Relaxed structures: Pnma BaBr2(100) on Fm-3m SrSe(100)

2 cells of BaBr2(100) on 5 of SrSe(100), with [001] along [01-3]; the film is strained by +0.1% and −0.4% in the plane and +0.2% along its normal. The learned potential PET-MAD placed the film on the substrate, for up to three pairs of terminations. DFT then relaxed up to 6 Å on each side of the interface, with the rest of the substrate held and the rest of the film rigid, and the same atoms of each slab alone.

The interface (20 Ba, 40 Br, 30 Se and 30 Sr atoms), relaxed in r2SCAN+rVV10:
120
Lattice="4.4203 8.8405 0 -8.8405 4.4203 0 0 0 51.84" pbc="T T F"
Se 0.001 0.004 6.629
Se -4.42 4.425 6.629
Se 0.001 4.425 6.629
Se -4.42 8.845 6.629
Se 0.001 8.845 6.629
Sr -2.209 2.214 6.71
Sr -6.629 6.634 6.71
Sr -2.209 6.634 6.71
Sr 2.212 6.634 6.71
Sr -2.209 11.054 6.71
Sr -8.835 4.425 9.748
Sr -4.415 4.425 9.748
Sr 0.005 4.425 9.748
Sr -4.415 8.845 9.748
Sr 0.005 8.845 9.748
Se -2.21 2.214 9.773
Se -6.63 6.634 9.773
Se -2.21 6.634 9.773
Se 2.211 6.634 9.773
Se -2.21 11.054 9.773
Se 0 0 12.884
Sr -2.21 2.21 12.884
Se -4.42 4.42 12.884
Se 0 4.42 12.884
Sr -6.63 6.63 12.884
Sr -2.21 6.63 12.884
Sr 2.21 6.63 12.884
Se -4.42 8.841 12.884
Se 0 8.841 12.884
Sr -2.21 11.051 12.884
Sr 0 0 16.009
Se -2.21 2.21 16.009
Sr -4.42 4.42 16.009
Sr 0 4.42 16.009
Se -6.63 6.63 16.009
Se -2.21 6.63 16.009
Se 2.21 6.63 16.009
Sr -4.42 8.841 16.009
Sr 0 8.841 16.009
Se -2.21 11.051 16.009
Se -4.425 4.41 19.113
Se 0.01 4.399 19.128
Sr -2.21 6.629 19.082
Se -4.443 8.838 19.116
Se 0.018 8.857 19.072
Sr -2.207 2.214 19.152
Sr -6.64 6.612 19.175
Sr 2.209 6.623 19.163
Se 4.401 8.841 19.185
Sr -2.225 11.055 19.158
Se -2.18 6.665 22.083
Sr -0.042 8.821 22.092
Sr -0.017 4.444 22.212
Sr -4.416 4.469 22.182
Sr -4.395 8.818 22.184
Se -2.2 11.06 22.32
Sr -4.433 13.211 22.313
Se -2.25 2.204 22.42
Se -6.661 6.575 22.408
Se 2.209 6.606 22.377
Br -3.661 5.269 25.082
Br 0.11 8.613 25.104
Br 0.106 4.066 25.248
Br -4.848 8.716 25.26
Ba -2.598 2.438 25.734
Br 4.067 8.861 25.697
Ba -6.48 6.055 26.181
Ba 2.013 6.434 26.305
Ba -2.315 8.822 26.998
Br -5.483 2.843 27.257
Br 1.147 4.178 28.515
Br -3.529 6.357 28.556
Br 0.396 8.213 28.842
Br -4.333 10.601 28.846
Br -2.339 2.805 29.386
Br -6.931 5.149 29.572
Ba -1.022 5.683 30.616
Ba -5.442 7.893 30.616
Ba 3.398 8.998 30.638
Ba -1.022 11.208 30.638
Br 2.019 6.241 31.511
Br -2.401 8.451 31.511
Br 0.256 2.716 32.456
Br -4.164 4.927 32.456
Br 0.965 9.646 32.924
Br -3.455 11.857 32.924
Br -0.8 6.122 33.874
Br -5.22 8.332 33.874
Ba -2.176 3.364 34.745
Ba -6.597 5.574 34.745
Ba 2.243 6.679 34.769
Ba -2.178 8.889 34.769
Br -0.8 0.597 35.64
Br -5.22 2.807 35.64
Br 0.965 4.119 36.59
Br -3.455 6.329 36.59
Br 0.255 8.241 37.058
Br -4.166 10.451 37.058
Br -2.4 2.926 38.003
Br -6.82 5.136 38.003
Ba -1.022 5.683 38.876
Ba -5.442 7.893 38.876
Ba 3.398 8.998 38.898
Ba -1.022 11.208 38.898
Br 2.023 6.248 39.851
Br -2.397 8.459 39.851
Br 0.254 2.704 40.636
Br -4.166 4.914 40.636
Br 0.972 9.67 41.19
Br -3.449 11.88 41.19
Br -0.832 6.067 42.246
Br -5.252 8.277 42.246
Ba -2.213 3.289 42.823
Ba -6.633 5.499 42.823
Ba 2.377 6.933 43.213
Ba -2.044 9.143 43.213
Br -0.594 1 44.265
Br -5.014 3.21 44.265
Br 0.211 8.128 45.135
Br -4.209 10.338 45.135

The strained slab of Pnma BaBr2(100) alone (20 Ba and 40 Br atoms), relaxed in r2SCAN+rVV10:
60
Lattice="4.4203 8.8405 0 -8.8405 4.4203 0 0 0 33.6" pbc="T T F"
Br 0.521 8.805 6.68
Br 0.315 3.717 6.769
Br -3.424 5.6 6.773
Br -4.948 8.932 6.805
Ba -2.51 2.762 7.951
Ba -6.37 6.091 8.193
Ba 2.026 6.473 8.33
Ba -2.256 8.607 8.32
Br -0.572 0.316 8.817
Br -5.625 2.836 8.818
Br 1.01 4.107 10.282
Br -3.532 6.379 10.283
Br 0.219 8.202 10.602
Br -4.235 10.349 10.598
Br -2.463 2.842 11.3
Br -6.86 5.097 11.457
Ba -1.059 5.649 12.401
Ba -5.479 7.859 12.401
Ba 3.361 8.964 12.424
Ba -1.059 11.174 12.424
Br 1.982 6.207 13.296
Br -2.438 8.417 13.296
Br 0.22 2.682 14.241
Br -4.201 4.893 14.241
Br 0.928 9.612 14.709
Br -3.492 11.822 14.709
Br -0.837 6.088 15.659
Br -5.257 8.298 15.659
Ba -2.213 3.33 16.53
Ba -6.634 5.54 16.53
Ba 2.206 6.645 16.555
Ba -2.215 8.855 16.555
Br -0.836 0.563 17.426
Br -5.257 2.773 17.426
Br 0.928 4.085 18.375
Br -3.492 6.295 18.375
Br 0.218 8.207 18.844
Br -4.202 10.417 18.844
Br -2.437 2.892 19.788
Br -6.857 5.102 19.788
Ba -1.059 5.649 20.662
Ba -5.479 7.859 20.662
Ba 3.361 8.964 20.684
Ba -1.059 11.174 20.684
Br 1.987 6.214 21.637
Br -2.434 8.424 21.637
Br 0.217 2.67 22.421
Br -4.203 4.88 22.421
Br 0.935 9.636 22.975
Br -3.486 11.846 22.975
Br -0.869 6.032 24.032
Br -5.289 8.243 24.032
Ba -2.25 3.255 24.609
Ba -6.67 5.465 24.609
Ba 2.34 6.898 24.998
Ba -2.081 9.108 24.998
Br -0.63 0.966 26.051
Br -5.051 3.176 26.051
Br 0.174 8.094 26.92
Br -4.246 10.304 26.92

The interface (20 Ba, 40 Br, 30 Se and 30 Sr atoms), relaxed in r2SCAN+rVV10:
120
Lattice="4.4203 8.8405 0 -8.8405 4.4203 0 0 0 51.2" pbc="T T F"
Se 0.001 0.004 6.605
Se -4.42 4.425 6.605
Se 0.001 4.425 6.605
Se -4.42 8.845 6.605
Se 0.001 8.845 6.605
Sr -2.209 2.214 6.687
Sr -6.629 6.634 6.687
Sr -2.209 6.634 6.687
Sr 2.212 6.634 6.687
Sr -2.209 11.054 6.687
Se -2.21 2.214 9.75
Sr -8.835 4.425 9.725
Sr -4.415 4.425 9.725
Sr 0.005 4.425 9.725
Se -6.63 6.634 9.75
Se -2.21 6.634 9.75
Se 2.211 6.634 9.75
Sr -4.415 8.845 9.725
Sr 0.005 8.845 9.725
Se -2.21 11.054 9.75
Se 0 0 12.86
Sr -2.21 2.21 12.86
Se -4.42 4.42 12.86
Se 0 4.42 12.86
Sr -6.63 6.63 12.86
Sr -2.21 6.63 12.86
Sr 2.21 6.63 12.86
Se -4.42 8.841 12.86
Se 0 8.841 12.86
Sr -2.21 11.051 12.86
Sr 0 0 15.986
Se -2.21 2.21 15.986
Sr -4.42 4.42 15.986
Sr 0 4.42 15.986
Se -6.63 6.63 15.986
Se -2.21 6.63 15.986
Se 2.21 6.63 15.986
Sr -4.42 8.841 15.986
Sr 0 8.841 15.986
Se -2.21 11.051 15.986
Sr -2.21 2.225 19.102
Se -4.457 4.402 19.101
Se 0.038 4.42 19.074
Sr -6.63 6.619 19.135
Sr -2.22 6.605 19.066
Sr 2.227 6.636 19.149
Se -4.436 8.839 19.138
Se 0.001 8.839 19.064
Se 4.417 8.836 19.149
Sr -2.237 11.043 19.151
Sr -0.007 4.4 22.137
Se -2.126 6.565 22.071
Sr -0.028 8.837 22.054
Se -2.288 2.241 22.179
Sr -4.432 4.42 22.199
Sr -0.021 0.069 22.281
Se -6.635 6.62 22.323
Sr -4.392 8.747 22.256
Se -2.264 10.966 22.417
Se 2.237 6.719 22.493
Br 0.521 4.705 25.123
Br -3.704 7.526 25.073
Br -0.587 1.015 25.291
Br -5.109 3.946 25.273
Ba 2.002 7.446 26.072
Ba -6.588 6.662 26.256
Ba -2.287 10.211 26.441
Ba -2.276 4.553 26.545
Br -0.887 7.425 27.245
Br -5.286 9.538 27.356
Br -3.538 1.968 28.144
Br -7.719 4.117 28.247
Br 0.182 3.821 28.759
Br -4.187 6.083 28.777
Br 1.968 7.393 29.573
Br -2.439 9.569 29.68
Ba -1.057 1.273 30.529
Ba -5.478 3.483 30.529
Ba -1.057 6.798 30.551
Ba -5.477 9.008 30.551
Br -2.436 4.041 31.424
Br -6.856 6.252 31.424
Br 0.221 9.357 32.369
Br -4.199 11.567 32.369
Br 0.93 5.236 32.837
Br -3.49 7.446 32.837
Br -0.835 1.712 33.787
Br -5.255 3.922 33.787
Ba -2.213 4.479 34.682
Ba -6.633 6.689 34.682
Ba 2.209 7.795 34.658
Ba -2.212 10.005 34.658
Br -0.835 7.238 35.553
Br -5.255 9.448 35.553
Br -3.49 1.919 36.503
Br -7.91 4.129 36.503
Br 0.22 3.831 36.971
Br -4.201 6.041 36.971
Br 1.985 7.357 37.916
Br -2.435 9.567 37.916
Ba -1.057 1.273 38.789
Ba -5.478 3.483 38.789
Ba -1.057 6.798 38.811
Ba -5.477 9.008 38.811
Br -2.427 4.059 39.646
Br -6.848 6.269 39.646
Br 0.198 9.313 40.659
Br -4.222 11.523 40.659
Br 0.939 5.259 41.239
Br -3.481 7.47 41.239
Br -0.787 1.803 42.007
Br -5.207 4.013 42.007
Ba -2.198 4.506 42.835
Ba -6.619 6.716 42.835
Ba 2.242 7.88 43.134
Ba -2.178 10.09 43.134
Br -0.89 7.151 44.189
Br -5.31 9.361 44.189
Br -3.545 1.825 44.452
Br -7.966 4.035 44.452

The strained slab of Pnma BaBr2(100) alone (20 Ba and 40 Br atoms), relaxed in r2SCAN+rVV10:
60
Lattice="4.4203 8.8405 0 -8.8405 4.4203 0 0 0 33.6" pbc="T T F"
Br 0.838 5.113 7.029
Br -3.583 7.323 7.029
Br -0.933 1.578 7.322
Br -5.352 3.788 7.319
Ba -2.217 4.533 8.339
Ba -6.636 6.743 8.339
Ba 2.175 7.785 8.652
Ba -2.244 9.998 8.654
Br -0.834 7.295 9.468
Br -5.253 9.505 9.468
Br -3.532 1.902 10.258
Br -7.951 4.11 10.258
Br 0.167 3.772 10.809
Br -4.254 5.982 10.809
Br 1.952 7.341 11.842
Br -2.469 9.551 11.843
Ba -1.097 1.245 12.657
Ba -5.517 3.455 12.657
Ba -1.097 6.77 12.679
Ba -5.517 8.98 12.679
Br -2.476 4.013 13.552
Br -6.896 6.223 13.552
Br 0.182 9.329 14.497
Br -4.239 11.539 14.497
Br 0.89 5.208 14.965
Br -3.53 7.418 14.965
Br -0.875 1.684 15.915
Br -5.295 3.894 15.915
Ba -2.253 4.451 16.81
Ba -6.673 6.661 16.81
Ba 2.169 7.766 16.786
Ba -2.251 9.976 16.786
Br -0.874 7.209 17.681
Br -5.295 9.419 17.681
Br -3.53 1.891 18.631
Br -7.95 4.101 18.631
Br 0.18 3.802 19.099
Br -4.24 6.012 19.099
Br 1.945 7.328 20.044
Br -2.475 9.538 20.044
Ba -1.097 1.245 20.917
Ba -5.517 3.455 20.917
Ba -1.097 6.77 20.939
Ba -5.517 8.98 20.939
Br -2.467 4.03 21.774
Br -6.887 6.24 21.774
Br 0.159 9.285 22.787
Br -4.261 11.495 22.787
Br 0.899 5.231 23.368
Br -3.521 7.441 23.368
Br -0.827 1.774 24.135
Br -5.247 3.984 24.135
Ba -2.238 4.478 24.963
Ba -6.658 6.688 24.963
Ba 2.202 7.851 25.262
Ba -2.218 10.062 25.262
Br -0.93 7.122 26.317
Br -5.35 9.333 26.317
Br -3.585 1.796 26.58
Br -8.005 4.006 26.58
